Relaxed structures: F-43m InP(110) on Pm-3m LaAlO3(110)

3 cells of InP(110) on 4 of LaAlO3(110), with [1-1-2] along [001]; the film is strained by +4.7% and +4.7% in the plane and −2.8% along its normal. The learned potential PET-MAD placed the film on the substrate, for up to three pairs of terminations. DFT then relaxed up to 6 Å on each side of the interface, with the rest of the substrate held and the rest of the film rigid, and the same atoms of each slab alone.

The interface (28 Al, 33 In, 28 La, 84 O and 33 P atoms), relaxed in r2SCAN+rVV10:
206
Lattice="7.5497 0 0 0 10.6769 0 0 0 53.76" pbc="T T F"
O 1.888 4.324 6.812
O 5.663 4.324 6.812
O 1.888 9.662 6.812
O 5.663 9.662 6.812
O 0.001 2.528 7.712
O 3.776 2.528 7.712
O 0.001 7.867 7.712
O 3.776 7.867 7.712
La 0.001 5.275 7.777
La 3.776 5.275 7.777
La 0.001 10.613 7.777
La 3.776 10.613 7.777
Al 1.889 2.824 7.886
Al 5.664 2.824 7.886
Al 1.889 8.163 7.886
Al 5.664 8.163 7.886
O 1.889 1.278 9.021
O 5.664 1.278 9.021
O 1.889 6.617 9.021
O 5.664 6.617 9.021
O 1.887 3.895 9.338
O 5.662 3.895 9.338
O 1.887 9.234 9.338
O 5.662 9.234 9.338
O 0 0.019 10.496
Al 1.888 0.003 10.496
O 3.775 0.019 10.496
Al 5.663 0.003 10.496
La 3.773 2.647 10.522
La 7.548 2.647 10.522
Al 1.888 5.342 10.496
Al 5.663 5.342 10.496
O 0 5.357 10.496
O 3.775 5.357 10.496
La 3.773 7.986 10.522
La 7.548 7.986 10.522
O 1.888 1.38 11.79
O 5.663 1.38 11.79
O 1.888 6.718 11.79
O 5.663 6.718 11.79
O 1.89 4.064 11.904
O 5.664 4.064 11.904
O 1.89 9.403 11.904
O 5.664 9.403 11.904
La 0 0 13.172
La 3.775 0 13.172
O 0 2.669 13.172
Al 1.887 2.669 13.172
O 3.775 2.669 13.172
Al 5.662 2.669 13.172
La 0 5.338 13.172
La 3.775 5.338 13.172
O 0 8.008 13.172
Al 1.887 8.008 13.172
O 3.775 8.008 13.172
Al 5.662 8.008 13.172
O 1.887 1.335 14.507
O 5.662 1.335 14.507
O 1.887 4.004 14.507
O 5.662 4.004 14.507
O 1.887 6.673 14.507
O 5.662 6.673 14.507
O 1.887 9.342 14.507
O 5.662 9.342 14.507
O 0 0 15.841
Al 1.887 0 15.841
O 3.775 0 15.841
Al 5.662 0 15.841
La 0 2.669 15.841
La 3.775 2.669 15.841
O 0 5.338 15.841
Al 1.887 5.338 15.841
O 3.775 5.338 15.841
Al 5.662 5.338 15.841
La 0 8.008 15.841
La 3.775 8.008 15.841
O 1.887 1.335 17.176
O 5.662 1.335 17.176
O 1.887 4.004 17.176
O 5.662 4.004 17.176
O 1.887 6.673 17.176
O 5.662 6.673 17.176
O 1.887 9.342 17.176
O 5.662 9.342 17.176
La 0 0 18.511
La 3.775 0 18.511
O 0 2.669 18.511
Al 1.887 2.669 18.511
O 3.775 2.669 18.511
Al 5.662 2.669 18.511
La 0 5.338 18.511
La 3.775 5.338 18.511
O 0 8.008 18.511
Al 1.887 8.008 18.511
O 3.775 8.008 18.511
Al 5.662 8.008 18.511
O 5.665 4.019 19.829
O 1.884 4.091 19.75
O 1.888 9.432 19.764
O 5.679 1.341 19.881
O 1.875 1.406 19.927
O 5.683 6.681 19.852
O 1.869 6.754 19.937
O 5.659 9.342 19.863
O 3.77 5.384 21.14
O 3.78 0.044 21.192
La 0.003 2.687 21.167
La 3.762 2.674 21.178
O 0.005 5.332 21.204
Al 1.893 5.317 21.201
Al 5.658 5.349 21.182
La 0 7.967 21.189
La 3.81 7.969 21.189
O -0.001 10.67 21.225
Al 1.897 10.667 21.171
Al 5.657 10.672 21.205
O 1.92 3.799 22.288
O 1.955 9.24 22.35
O 5.608 4.002 22.455
O 5.679 6.68 22.54
O 5.633 9.351 22.548
O 1.871 1.173 22.715
O 5.652 1.27 22.663
O 1.893 6.55 22.72
O 7.503 2.627 23.729
La 0.034 0.009 23.793
O 3.75 2.502 23.833
Al 5.624 2.77 23.76
O 0.053 8.034 23.769
Al 1.913 8.123 23.764
La 3.741 10.649 23.845
Al 1.857 2.774 23.873
La 7.525 5.236 23.934
O 3.792 7.954 23.852
Al 5.711 8.034 23.852
La 3.79 5.35 23.951
O 1.849 4.378 24.754
O 1.922 9.539 24.938
O 5.533 3.851 25.165
O 5.737 9.585 25.156
P 1.735 1.934 26.383
In 6.061 6.678 26.542
P 6.351 9.287 26.705
In 4.017 3.39 26.764
P 3.658 5.903 26.805
In 1.324 10.146 26.929
In 0.252 3.04 28.323
P 7.544 5.672 28.476
P 5.307 2.193 28.597
In 5.025 10.302 28.645
In 2.39 6.598 28.781
P 2.66 9.192 28.787
P 1.403 2.203 30.53
In 3.888 3.081 30.598
In 6.334 6.578 30.566
P 6.413 9.254 30.567
P 3.874 5.686 30.662
In 1.297 10.268 30.674
P 5.167 2.16 32.624
In 0.085 3.084 32.624
P 0.134 5.719 32.624
In 2.602 6.643 32.624
P 2.65 9.278 32.624
In 5.118 10.202 32.624
P 1.392 2.16 34.646
In 3.86 3.084 34.647
P 3.909 5.719 34.646
In 6.377 6.643 34.647
P 6.425 9.278 34.646
In 1.343 10.202 34.647
P 5.167 2.16 36.668
In 0.085 3.084 36.669
P 0.134 5.719 36.668
In 2.602 6.643 36.669
P 2.65 9.278 36.668
In 5.118 10.202 36.669
P 1.392 2.16 38.69
In 3.86 3.084 38.691
P 3.909 5.719 38.69
In 6.377 6.643 38.691
P 6.425 9.278 38.69
In 1.343 10.202 38.691
P 5.167 2.16 40.712
In 0.085 3.084 40.713
P 0.134 5.719 40.712
In 2.602 6.643 40.713
P 2.65 9.278 40.712
In 5.118 10.202 40.713
In 3.846 3.095 42.701
In 6.362 6.654 42.701
In 1.329 10.213 42.701
P 1.367 2.178 42.753
P 3.884 5.737 42.753
P 6.401 9.296 42.753
P 5.165 2.16 44.759
In 0.063 3.099 44.821
P 0.132 5.719 44.759
In 2.579 6.658 44.821
P 2.649 9.277 44.759
In 5.096 10.217 44.821
In 3.508 3.322 46.297
In 6.025 6.881 46.297
In 0.992 10.44 46.297
P 1.278 2.232 46.923
P 3.794 5.791 46.923
P 6.311 9.35 46.923

The strained slab of F-43m InP(110) alone (33 In and 33 P atoms), relaxed in r2SCAN+rVV10:
66
Lattice="7.5497 0 0 0 10.6769 0 0 0 33.6" pbc="T T F"
P 1.57 2.203 6.536
P 4.086 5.762 6.535
P 6.603 9.321 6.536
In 3.797 3.297 7.167
In 6.314 6.855 7.167
In 1.281 10.415 7.168
In 0.362 3.059 8.637
In 2.879 6.619 8.636
In 5.395 10.177 8.637
P 5.457 2.126 8.707
P 0.425 5.684 8.706
P 2.941 9.243 8.707
P 1.656 2.143 10.715
P 4.172 5.702 10.715
P 6.689 9.261 10.715
In 4.138 3.058 10.756
In 6.654 6.617 10.756
In 1.622 10.176 10.756
P 5.455 2.128 12.755
In 0.373 3.051 12.756
P 0.422 5.686 12.755
In 2.889 6.61 12.756
P 2.938 9.245 12.755
In 5.406 10.169 12.756
P 1.68 2.128 14.778
In 4.148 3.051 14.779
P 4.196 5.686 14.778
In 6.664 6.61 14.779
P 6.713 9.245 14.778
In 1.631 10.169 14.779
P 5.455 2.128 16.8
In 0.373 3.051 16.801
P 0.422 5.686 16.8
In 2.889 6.61 16.801
P 2.938 9.245 16.8
In 5.406 10.169 16.801
P 1.68 2.128 18.822
In 4.148 3.051 18.823
P 4.196 5.686 18.822
In 6.664 6.61 18.823
P 6.713 9.245 18.822
In 1.631 10.169 18.823
P 5.455 2.128 20.844
In 0.373 3.051 20.845
P 0.422 5.686 20.844
In 2.889 6.61 20.845
P 2.938 9.245 20.844
In 5.406 10.169 20.845
In 4.134 3.062 22.833
In 6.65 6.621 22.833
In 1.617 10.18 22.833
P 1.655 2.146 22.885
P 4.172 5.705 22.885
P 6.688 9.264 22.885
P 5.453 2.127 24.891
P 0.42 5.686 24.891
P 2.936 9.245 24.891
In 0.351 3.066 24.953
In 2.867 6.625 24.953
In 5.384 10.184 24.953
In 3.796 3.289 26.429
In 6.313 6.848 26.429
In 1.28 10.407 26.429
P 1.565 2.2 27.055
P 4.082 5.759 27.055
P 6.599 9.318 27.055
